Relaxed structures from a DFT study of these cases:
- a Si dangling bond (backed by three N) with Al in place of the Si near the interface of SiO2 on Si3N4
- a Si dangling bond (backed by three N) near the interface of SiO2 on Si3N4

They can include metastable forms and reference structures, such as a clean host or a free molecule. Learned potentials proposed many of the starting structures, and made any amorphous part.

A periodic cell (AlH10N81O75Si96, charge +1, net moment 1 μB), relaxed in HSE06:
263
Lattice="11.3 0 0 0 11.3 0 0.0291 0.0511 25.4063" pbc="T T T"
O 6.307 10.148 0.144
Si 6.873 8.628 0.242
N 1.797 6.477 0.345
Si 3.222 9.732 0.311
O 10.503 10.591 0.341
O 9.014 5.901 0.365
N 10.725 7.876 0.441
Si 9.64 2.255 0.704
O 5.002 5.923 0.795
N 4.198 8.369 0.814
N 1.684 9.271 0.883
O 11.087 2.952 0.965
Si 1.159 2.03 1.068
Si 6.135 4.801 1.083
N 3.784 11.146 1.098
N 8.303 3.095 1.299
Si 3.489 3.836 1.324
Si 5.516 10.911 1.289
Si 10.018 6.619 1.406
N 6.275 1.036 1.633
O 2.563 2.55 1.686
N 5.097 3.516 1.729
N 9.274 0.878 1.846
N 6.634 7.966 1.829
Si 10.629 11.132 1.894
N 11.211 5.513 2.008
Si 1.531 6.136 1.963
Si 7.782 1.598 2.084
N 0.689 0.886 2.224
N 2.724 4.969 2.335
N 7.119 5.285 2.432
Si 5.039 8.417 2.369
Si 1.31 9.195 2.575
Si 5.525 2.159 2.726
Si 8.04 3.895 2.804
N 5.21 10.053 2.807
Si 7.405 6.926 2.945
N 9.16 7.111 2.898
H 10.282 9.056 2.937
N 10.992 9.777 2.869
Si 3.763 11.016 2.886
N 1.482 7.545 3.075
N 7.081 2.55 3.422
Si 10.988 4.616 3.454
H 3.644 6.866 3.456
N 2.389 10.181 3.521
N 4.314 1.262 3.639
N 0.883 3.424 3.745
N 9.499 3.843 3.74
N 4.41 7.481 3.683
Si 0.717 1.695 3.827
Si 2.388 4.235 3.837
H 9.735 1.862 4.08
N 10.473 1.288 4.454
Si 9.666 6.714 4.526
N 11.17 5.993 4.648
N 6.837 7.377 4.577
N 2.422 5.658 4.727
Si 1.355 6.912 4.709
N 1.961 1.139 4.913
N 3.443 3.518 4.983
Si 3.528 1.857 5.097
N 8.448 5.55 5.11
Si 5.253 7.199 5.143
Si 1.896 10.715 5.097
H 7.423 2.458 5.193
Si 9.036 4.015 5.451
N 0.329 10.413 5.689
Si 10.285 0.309 5.773
Si 3.321 4.975 5.943
Si 7.793 6.839 5.913
N 9.275 7.771 5.851
N 8.061 2.709 5.962
N 4.876 5.661 6.013
N 1.881 7.69 6.197
N 3.067 10.142 6.254
N 8.925 10.677 6.273
H 10.838 5.003 6.369
H 5.561 10.667 6.421
N 5.077 8.273 6.539
N 4.174 1.531 6.689
N 10.167 4.301 6.662
Si 3.37 8.516 6.782
Si 9.298 9.077 6.888
Si 4.285 11.131 6.958
N 10.718 0.855 7.322
N 2.302 5.146 7.364
Si 5.795 5.263 7.42
N 7.01 6.542 7.39
Si 0.353 10.65 7.385
Si 7.459 2.492 7.542
N 6.05 3.53 7.654
Si 1.864 6.776 7.707
N 7.699 9.156 7.739
Si 7.974 10.886 7.727
Si 6.334 8.121 7.824
N 6.801 0.866 7.928
N 10.756 9.306 7.98
Si 4.659 2.541 8.092
N 1.622 0.226 8.16
N 0.565 3.171 8.302
Si 10.239 3.821 8.258
N 3.192 7.672 8.311
Si 0.52 1.511 8.398
N 8.911 2.731 8.518
Si 1.953 4.064 8.633
N 4.223 10.849 8.693
N 4.911 5.519 8.844
N 3.235 3.048 8.898
N 0.61 6.961 8.884
Si 5.659 0.375 9.228
N 8.878 11.159 9.182
Si 0.272 8.585 9.274
Si 4.314 6.995 9.427
N 5.641 8.123 9.442
Si 2.616 10.982 9.413
Si 9.401 1.466 9.557
N 10.224 4.893 9.594
H 5.294 4.966 9.601
N 5.083 1.851 9.727
N 1.77 9.533 9.835
N 11.072 1.26 9.966
H 9.325 5.088 10.009
N 1.701 4.85 10.148
Si 0.249 5.807 10.169
N 6.465 10.641 10.291
Si 3.556 2.294 10.439
Si 8.025 11.193 10.633
N 2.391 0.956 10.719
Si 5.913 9.102 10.808
N 11.037 8.555 10.914
N 8.425 1.555 10.978
N 3.883 6.471 11.025
Si 0.645 0.856 11.343
Si 2.91 5.024 11.342
Si 1.335 9.116 11.407
N 3.66 3.483 11.718
N 11.261 6.367 11.772
O 7.123 8.737 11.878
N 4.546 9.117 11.886
N 8.783 10.709 12.208
Si 3.858 7.587 12.325
Al 10.198 9.463 12.255
N 0.728 10.54 12.269
Si 9.099 1.231 12.479
N 2.158 8.042 12.451
N 10.799 1.589 12.581
O 2.237 5.428 12.78
Si 1.191 6.665 12.925
H 9.811 7.357 12.948
O 5.637 4.732 12.974
Si 7.415 9.895 13.015
N 6.106 11.049 12.987
Si 4.529 3.549 13.259
Si 4.622 10.199 13.265
O 3.198 10.989 13.346
N 9.618 8.244 13.417
O 5.393 2.222 13.535
O 8.035 1.595 13.647
N 4.709 7.038 13.764
Si 1.663 10.679 13.77
Si 6.486 1.137 13.93
Si 6.064 5.954 13.964
O 7.481 6.79 13.995
Si 0.133 1.9 14.129
O 1.154 3.128 14.218
O 0.99 0.592 14.531
O 0.843 6.891 14.498
O 3.595 3.72 14.614
Si 8.445 8.005 14.607
O 1.445 9.428 14.708
N 7.559 9.49 14.667
N 4.841 9.557 14.865
O 10.236 2.08 15.166
Si 4.529 7.919 15.241
O 6.346 0.552 15.44
Si 2.235 3.314 15.437
O 6.216 5.146 15.365
Si 1.515 8.011 15.474
Si 6.253 10.218 15.638
O 3.05 7.645 15.792
O 9.079 7.832 16.074
O 2.386 1.888 16.247
O 5.634 7.407 16.333
O 1.542 4.408 16.457
Si 6.333 5.978 16.747
Si 10.231 1.974 16.78
O 10.492 5.821 16.84
O 0.839 8.219 16.908
O 8.739 1.562 17.156
O 6.11 9.986 17.235
O 0.077 0.953 17.254
Si 9.292 6.802 17.298
Si 1.682 0.899 17.389
O 10.588 3.373 17.446
Si 0.206 4.685 17.391
O 7.818 6.104 17.377
O 1.96 10.578 17.488
O 5.454 5.148 17.772
Si 1.224 9.25 18.118
O 4.673 2.802 18.381
Si 7.966 1.798 18.549
O 7.265 3.256 18.586
Si 5.823 10.782 18.632
O 6.834 0.704 18.689
O 2.257 1.58 18.738
O 9.673 7.486 18.724
O 11.093 9.685 18.741
O 4.372 0.174 18.778
Si 5.791 3.917 18.75
O 0.569 5.066 18.897
Si 3.822 1.655 19.147
O 2.114 8.412 19.201
Si 9.986 8.842 19.577
O 9.045 1.503 19.703
O 8.567 9.574 19.784
O 6.042 9.841 19.931
O 5.736 4.617 20.194
O 3.841 6.568 20.225
Si 0.735 4.97 20.5
Si 2.51 7.474 20.486
O 3.921 2.119 20.684
O 1.845 3.819 20.727
O 1.309 6.444 20.903
Si 7.374 9.844 20.862
Si 4.84 5.614 21.097
O 10.617 8.759 21.076
Si 8.969 0.996 21.24
O 10.655 4.547 21.291
Si 3.131 3.251 21.523
O 7.667 11.33 21.489
O 10.24 0.072 21.607
O 2.87 8.46 21.728
O 8.962 2.413 22.026
O 3.991 4.547 21.978
O 5.8 6.533 21.986
O 7.267 8.713 22.014
Si 10.844 9.977 22.152
O 1.121 10.281 22.381
Si 10.04 3.554 22.458
O 2.654 2.461 22.821
Si 6.815 7.404 22.879
O 11.28 2.686 23.001
Si 2.186 9.217 22.971
O 8.095 6.49 23.284
O 10.131 9.484 23.51
Si 1.4 2.942 23.685
O 9.326 4.328 23.691
O 1.45 4.62 23.754
O 1.272 8.159 23.798
O 3.677 6.547 24.013
O 3.221 9.832 24.068
Si 8.335 5.365 24.437
N 6.115 7.787 24.396
Si 2.541 5.505 24.581
H 9.554 1.82 24.739
O 1.496 1.892 24.916
O 6.928 4.767 25.024
Si 4.709 7.165 25.137
Si 9.961 9.276 25.096
O 3.356 4.238 25.185
Si 1.078 7.997 25.386
O 8.446 8.887 25.363

A periodic cell (AlH10N81O75Si96), relaxed in HSE06:
263
Lattice="11.3 0 0 0 11.3 0 0.0291 0.0511 25.4063" pbc="T T T"
O 6.313 10.154 0.129
Si 6.874 8.633 0.234
N 1.801 6.486 0.342
Si 3.227 9.738 0.298
O 10.503 10.598 0.327
O 9.021 5.907 0.35
N 10.727 7.881 0.428
Si 9.645 2.267 0.698
O 5.006 5.928 0.785
N 4.202 8.377 0.806
N 1.688 9.279 0.87
O 11.092 2.965 0.954
Si 1.162 2.039 1.062
Si 6.141 4.807 1.077
N 3.792 11.154 1.078
N 8.311 3.109 1.295
Si 3.492 3.845 1.319
Si 5.523 10.921 1.275
Si 10.021 6.625 1.399
N 6.283 1.048 1.616
O 2.569 2.556 1.671
N 5.102 3.523 1.717
N 9.277 0.886 1.83
N 6.636 7.973 1.819
Si 10.633 11.141 1.883
N 11.215 5.522 1.999
Si 1.535 6.147 1.963
Si 7.788 1.61 2.077
N 0.692 0.893 2.212
N 2.726 4.976 2.328
N 7.123 5.294 2.423
Si 5.044 8.428 2.366
Si 1.317 9.205 2.567
Si 5.532 2.167 2.716
Si 8.046 3.906 2.805
N 10.997 9.783 2.849
N 5.218 10.066 2.79
Si 7.406 6.934 2.942
N 9.161 7.119 2.883
H 10.286 9.065 2.934
Si 3.77 11.031 2.872
N 1.488 7.556 3.072
N 7.086 2.558 3.412
Si 10.993 4.627 3.45
H 3.63 6.903 3.462
N 2.398 10.194 3.5
N 4.321 1.274 3.621
N 0.889 3.433 3.733
N 9.505 3.856 3.738
N 4.415 7.497 3.679
Si 0.723 1.702 3.822
Si 2.393 4.246 3.836
H 9.751 1.905 4.099
N 10.478 1.295 4.438
Si 9.667 6.725 4.515
N 11.173 6.005 4.635
N 6.835 7.391 4.565
N 2.427 5.671 4.72
Si 1.358 6.924 4.715
N 1.977 1.15 4.891
N 3.449 3.53 4.975
Si 3.541 1.868 5.091
N 8.444 5.565 5.091
Si 5.255 7.212 5.146
Si 1.909 10.726 5.086
H 7.443 2.465 5.202
Si 9.043 4.038 5.456
N 0.34 10.429 5.652
Si 10.293 0.319 5.765
N 9.275 7.786 5.824
Si 3.327 4.99 5.943
Si 7.796 6.858 5.903
N 8.088 2.719 5.96
N 4.885 5.668 6.003
N 1.878 7.697 6.202
N 3.085 10.145 6.228
N 8.932 10.688 6.257
H 10.834 5.052 6.378
H 5.572 10.676 6.394
N 5.079 8.28 6.54
N 4.196 1.537 6.666
N 10.167 4.347 6.667
Si 3.371 8.525 6.787
Si 9.311 9.091 6.868
Si 4.302 11.134 6.949
N 10.738 0.857 7.305
N 2.305 5.161 7.355
Si 5.811 5.272 7.414
N 7.017 6.557 7.377
Si 0.371 10.651 7.358
Si 7.487 2.493 7.548
N 6.08 3.543 7.637
Si 1.858 6.782 7.724
N 7.711 9.161 7.719
Si 7.997 10.895 7.734
Si 6.343 8.136 7.832
N 6.816 0.871 7.907
N 10.78 9.287 7.908
N 1.646 0.225 8.119
Si 4.691 2.547 8.072
Si 10.257 3.821 8.249
N 0.587 3.171 8.269
N 3.194 7.679 8.309
Si 0.542 1.505 8.395
N 8.946 2.721 8.511
Si 1.971 4.067 8.62
N 4.237 10.845 8.673
N 4.928 5.537 8.834
N 3.277 3.083 8.865
N 0.599 6.942 8.904
Si 5.681 0.368 9.221
Si 0.266 8.605 9.249
N 8.891 11.154 9.178
Si 4.325 7.009 9.426
N 5.646 8.139 9.448
Si 2.613 10.975 9.401
Si 9.425 1.448 9.569
N 10.199 4.916 9.586
H 5.299 4.974 9.589
N 5.108 1.856 9.69
N 1.737 9.541 9.814
N 11.104 1.267 9.955
N 1.727 4.845 10.146
Si 0.26 5.762 10.194
H 9.551 4.581 10.288
N 6.482 10.642 10.287
Si 3.578 2.291 10.398
N 2.424 0.989 10.646
Si 8.067 11.17 10.67
N 10.915 8.724 10.806
Si 5.903 9.124 10.83
N 8.461 1.565 10.97
N 3.9 6.48 11.018
Si 0.668 0.846 11.35
Si 2.952 5.017 11.326
Si 1.191 9.206 11.403
N 3.684 3.47 11.69
N 11.181 6.2 11.838
Al 10.085 7.645 11.927
O 7.117 8.714 11.884
N 4.515 9.141 11.905
N 0.971 10.66 12.239
N 8.72 10.748 12.228
Si 3.779 7.619 12.301
N 2.046 7.996 12.346
Si 9.096 1.157 12.483
N 10.802 1.573 12.579
O 2.28 5.41 12.766
Si 1.177 6.589 12.905
O 5.607 4.734 12.954
Si 7.473 9.904 13.009
N 6.113 11.03 13.015
Si 4.527 3.522 13.241
Si 4.631 10.223 13.292
O 5.411 2.221 13.538
N 9.55 8.249 13.485
O 3.29 11.117 13.462
O 8.042 1.625 13.655
H 10.05 9.11 13.682
N 4.653 7.047 13.756
Si 1.735 10.729 13.756
Si 6.509 1.13 13.925
Si 5.999 5.955 13.944
O 7.44 6.762 13.954
Si 0.128 1.854 14.121
O 1.164 3.08 14.2
O 0.864 6.876 14.483
O 0.965 0.55 14.592
O 3.592 3.701 14.601
Si 8.355 7.969 14.636
O 1.569 9.41 14.64
N 7.519 9.465 14.684
N 4.817 9.547 14.891
O 10.247 2.088 15.176
Si 4.514 7.916 15.244
O 6.179 5.144 15.347
O 6.347 0.553 15.449
Si 2.231 3.291 15.415
Si 1.547 8.014 15.434
Si 6.234 10.219 15.632
O 3.054 7.61 15.841
O 9.008 7.801 16.098
O 2.393 1.886 16.26
O 5.638 7.396 16.327
O 1.52 4.387 16.434
Si 6.309 5.958 16.734
Si 10.226 1.972 16.778
O 10.477 5.815 16.842
O 0.816 8.25 16.846
O 8.735 1.55 17.156
O 6.103 9.985 17.239
O 0.069 0.959 17.282
Si 9.259 6.769 17.306
Si 1.674 0.898 17.384
Si 0.196 4.673 17.373
O 7.794 6.049 17.387
O 10.565 3.372 17.463
O 1.951 10.577 17.487
O 5.425 5.129 17.758
Si 1.207 9.243 18.08
O 4.665 2.789 18.386
Si 7.958 1.792 18.541
O 7.254 3.25 18.581
Si 5.817 10.777 18.628
O 6.826 0.701 18.706
O 2.249 1.567 18.745
Si 5.781 3.909 18.74
O 9.643 7.461 18.734
O 11.076 9.66 18.719
O 4.365 0.163 18.79
O 0.579 5.061 18.879
Si 3.812 1.643 19.148
O 2.091 8.392 19.168
Si 9.974 8.826 19.564
O 9.037 1.507 19.701
O 8.563 9.572 19.78
O 6.036 9.837 19.934
O 5.733 4.622 20.182
O 3.834 6.571 20.209
Si 0.731 4.965 20.479
Si 2.497 7.472 20.46
O 3.916 2.114 20.686
O 1.839 3.815 20.723
O 1.303 6.439 20.89
Si 7.371 9.844 20.856
Si 4.835 5.619 21.081
O 10.613 8.755 21.064
Si 8.966 0.994 21.233
O 10.65 4.544 21.272
Si 3.129 3.253 21.515
O 7.667 11.327 21.49
O 10.24 0.071 21.596
O 2.856 8.461 21.703
O 8.963 2.408 22.026
O 3.986 4.553 21.964
O 5.794 6.539 21.973
O 7.268 8.714 22.01
Si 10.841 9.974 22.138
Si 10.041 3.554 22.446
O 1.118 10.279 22.371
O 2.658 2.473 22.822
Si 6.811 7.405 22.87
O 11.285 2.694 22.989
Si 2.184 9.214 22.956
O 8.091 6.489 23.27
O 10.132 9.484 23.499
Si 1.401 2.952 23.681
O 9.328 4.333 23.676
O 1.448 4.63 23.753
O 1.273 8.157 23.787
O 3.678 6.554 24.007
O 3.223 9.828 24.052
Si 8.338 5.368 24.427
N 6.116 7.791 24.388
Si 2.542 5.513 24.579
H 9.557 1.838 24.731
O 1.493 1.898 24.908
O 6.932 4.77 25.015
Si 4.711 7.172 25.132
Si 9.964 9.281 25.088
O 3.358 4.247 25.178
O 8.448 8.889 25.35
Si 1.081 8.003 25.379

A periodic cell (AlH10N81O75Si96, charge -1, net moment 1 μB), relaxed in HSE06:
263
Lattice="11.3 0 0 0 11.3 0 0.0291 0.0511 25.4063" pbc="T T T"
O 6.311 10.149 0.133
Si 6.873 8.628 0.242
N 1.8 6.481 0.348
Si 3.224 9.731 0.304
O 10.5 10.593 0.327
O 9.019 5.905 0.353
N 10.724 7.874 0.431
Si 9.642 2.259 0.695
O 5.005 5.924 0.785
N 4.201 8.373 0.811
O 11.089 2.958 0.946
N 1.684 9.274 0.872
Si 1.158 2.033 1.062
Si 6.138 4.803 1.078
N 3.788 11.148 1.079
N 8.307 3.104 1.286
Si 3.488 3.84 1.32
Si 5.518 10.916 1.278
Si 10.018 6.62 1.409
N 6.277 1.044 1.609
O 2.567 2.547 1.664
N 5.098 3.519 1.713
N 9.271 0.88 1.824
N 6.636 7.967 1.824
Si 10.629 11.137 1.886
N 11.214 5.515 1.999
Si 1.533 6.142 1.97
Si 7.782 1.606 2.071
N 0.687 0.888 2.21
N 2.721 4.967 2.328
N 7.122 5.289 2.42
Si 5.043 8.422 2.376
Si 1.316 9.2 2.572
Si 5.526 2.163 2.713
Si 8.046 3.901 2.8
N 10.993 9.777 2.846
N 5.216 10.064 2.792
N 9.159 7.112 2.889
Si 3.766 11.028 2.878
Si 7.405 6.927 2.952
H 10.283 9.062 2.951
N 1.486 7.551 3.073
N 7.08 2.555 3.4
Si 10.99 4.623 3.455
H 3.625 6.907 3.474
N 2.396 10.19 3.501
N 4.317 1.272 3.619
N 0.885 3.425 3.729
N 9.5 3.85 3.729
N 4.417 7.492 3.684
Si 0.719 1.694 3.829
Si 2.39 4.24 3.842
H 9.744 1.888 4.112
N 10.474 1.274 4.436
Si 9.666 6.719 4.53
N 11.173 6.001 4.631
N 6.834 7.38 4.568
N 2.428 5.668 4.716
Si 1.358 6.921 4.725
N 1.976 1.142 4.888
N 3.444 3.526 4.978
Si 3.538 1.863 5.1
N 8.446 5.557 5.098
Si 1.909 10.717 5.096
H 7.419 2.461 5.194
Si 5.254 7.206 5.159
Si 9.036 4.021 5.452
N 0.342 10.412 5.655
Si 10.296 0.301 5.774
N 9.272 7.781 5.831
N 8.069 2.71 5.944
Si 7.795 6.852 5.913
Si 3.32 4.99 5.953
N 4.883 5.661 6.006
N 1.877 7.696 6.2
N 3.092 10.139 6.222
N 8.931 10.677 6.26
H 10.846 5.007 6.372
H 5.567 10.669 6.396
N 5.082 8.276 6.542
N 10.183 4.292 6.64
N 4.197 1.531 6.664
Si 3.372 8.519 6.792
Si 9.313 9.082 6.891
Si 4.3 11.128 6.958
N 10.749 0.843 7.302
N 2.297 5.163 7.352
Si 5.805 5.266 7.425
N 7.013 6.551 7.381
Si 0.37 10.629 7.37
Si 7.484 2.48 7.541
N 6.079 3.538 7.635
Si 1.843 6.787 7.738
N 7.705 9.157 7.719
Si 7.993 10.891 7.74
N 6.804 0.864 7.9
Si 6.343 8.131 7.851
N 10.776 9.274 7.919
N 1.649 0.204 8.121
Si 4.695 2.542 8.078
N 0.608 3.147 8.249
Si 10.275 3.782 8.237
N 3.193 7.677 8.305
Si 0.549 1.486 8.402
N 8.944 2.698 8.479
Si 1.973 4.063 8.619
N 4.233 10.844 8.678
N 4.923 5.54 8.841
N 3.284 3.084 8.858
N 0.601 6.946 8.912
Si 5.677 0.363 9.228
N 8.885 11.159 9.177
Si 0.245 8.596 9.293
Si 4.316 7.014 9.436
Si 2.605 10.96 9.42
N 5.634 8.145 9.453
Si 9.415 1.456 9.574
N 10.256 4.83 9.568
H 5.297 4.984 9.6
N 5.107 1.853 9.694
N 1.733 9.54 9.841
N 11.097 1.26 9.952
H 9.352 5.077 9.954
N 1.73 4.83 10.138
Si 0.257 5.746 10.208
N 6.481 10.639 10.286
Si 3.573 2.298 10.398
N 2.417 0.999 10.641
Si 8.066 11.169 10.674
N 10.912 8.702 10.844
Si 5.895 9.126 10.845
N 8.445 1.573 10.963
N 3.877 6.494 11.02
Si 2.93 5.03 11.34
Si 0.658 0.849 11.353
Si 1.146 9.199 11.43
N 3.677 3.48 11.692
Al 9.795 7.492 11.7
N 11.201 6.205 11.814
O 7.078 8.727 11.913
N 4.498 9.153 11.903
N 0.963 10.678 12.247
N 8.721 10.768 12.227
Si 3.752 7.635 12.308
N 2.042 8.028 12.388
Si 9.086 1.173 12.477
N 10.794 1.592 12.576
O 2.275 5.443 12.778
Si 1.135 6.617 12.887
O 5.604 4.74 12.955
Si 7.511 9.886 13.02
N 6.129 11.025 13.028
Si 4.529 3.527 13.235
Si 4.64 10.227 13.292
N 9.494 8.226 13.361
O 5.408 2.223 13.537
O 3.294 11.118 13.473
H 10.129 8.991 13.55
O 8.04 1.643 13.656
N 4.646 7.057 13.756
Si 1.733 10.743 13.755
Si 6.511 1.131 13.923
Si 5.99 5.965 13.942
O 7.419 6.768 14.008
Si 0.124 1.872 14.111
O 1.151 3.106 14.211
O 0.833 6.896 14.482
O 0.981 0.585 14.586
O 3.593 3.702 14.599
Si 8.396 7.975 14.591
O 1.54 9.447 14.672
N 7.545 9.472 14.702
N 4.827 9.554 14.896
O 10.249 2.095 15.179
Si 4.507 7.926 15.239
Si 2.234 3.3 15.409
O 6.134 5.146 15.353
Si 1.529 8.027 15.419
O 6.356 0.562 15.455
Si 6.253 10.222 15.621
O 3.04 7.63 15.828
O 9.082 7.813 16.052
O 2.403 1.895 16.262
O 5.608 7.407 16.347
O 1.536 4.389 16.449
Si 6.306 5.978 16.721
Si 10.239 1.972 16.776
O 10.486 5.805 16.846
O 0.819 8.25 16.854
O 8.749 1.55 17.167
O 6.121 9.996 17.239
O 0.079 0.956 17.283
O 7.804 6.085 17.346
Si 9.277 6.788 17.267
Si 1.685 0.902 17.375
Si 0.206 4.671 17.374
O 10.583 3.364 17.477
O 1.965 10.582 17.497
O 5.46 5.151 17.785
Si 1.215 9.245 18.074
O 4.684 2.801 18.393
Si 7.973 1.794 18.548
O 7.276 3.255 18.598
Si 5.83 10.783 18.619
O 6.838 0.708 18.726
O 2.261 1.574 18.74
Si 5.803 3.919 18.747
O 9.648 7.475 18.71
O 11.091 9.671 18.73
O 4.379 0.173 18.788
O 0.583 5.065 18.884
Si 3.823 1.652 19.14
O 2.096 8.395 19.174
Si 9.98 8.829 19.552
O 9.051 1.505 19.711
O 8.57 9.576 19.782
O 6.04 9.843 19.932
O 5.743 4.614 20.2
O 3.837 6.566 20.212
Si 0.731 4.966 20.48
Si 2.5 7.471 20.459
O 3.917 2.118 20.684
O 1.835 3.812 20.731
O 1.308 6.437 20.897
Si 7.374 9.844 20.852
Si 4.838 5.616 21.084
O 10.609 8.749 21.061
Si 8.972 0.99 21.239
O 10.649 4.545 21.276
Si 3.129 3.252 21.515
O 7.672 11.324 21.498
O 10.243 0.066 21.609
O 2.861 8.453 21.709
O 8.965 2.404 22.034
O 3.983 4.553 21.968
O 5.791 6.538 21.98
O 7.266 8.713 22.008
Si 10.84 9.962 22.138
Si 10.041 3.554 22.448
O 1.117 10.267 22.373
O 2.66 2.472 22.823
Si 6.811 7.406 22.873
O 11.286 2.694 22.99
Si 2.184 9.203 22.96
O 8.09 6.49 23.274
O 10.133 9.471 23.501
Si 1.403 2.95 23.683
O 9.327 4.334 23.677
O 1.448 4.628 23.756
O 1.273 8.147 23.792
O 3.677 6.553 24.01
O 3.221 9.82 24.056
Si 8.337 5.368 24.431
N 6.115 7.789 24.391
Si 2.541 5.512 24.584
H 9.555 1.831 24.727
O 1.492 1.893 24.906
O 6.928 4.77 25.014
Si 4.709 7.17 25.136
Si 9.963 9.274 25.091
O 3.357 4.244 25.178
O 8.445 8.886 25.349
Si 1.079 7.997 25.385
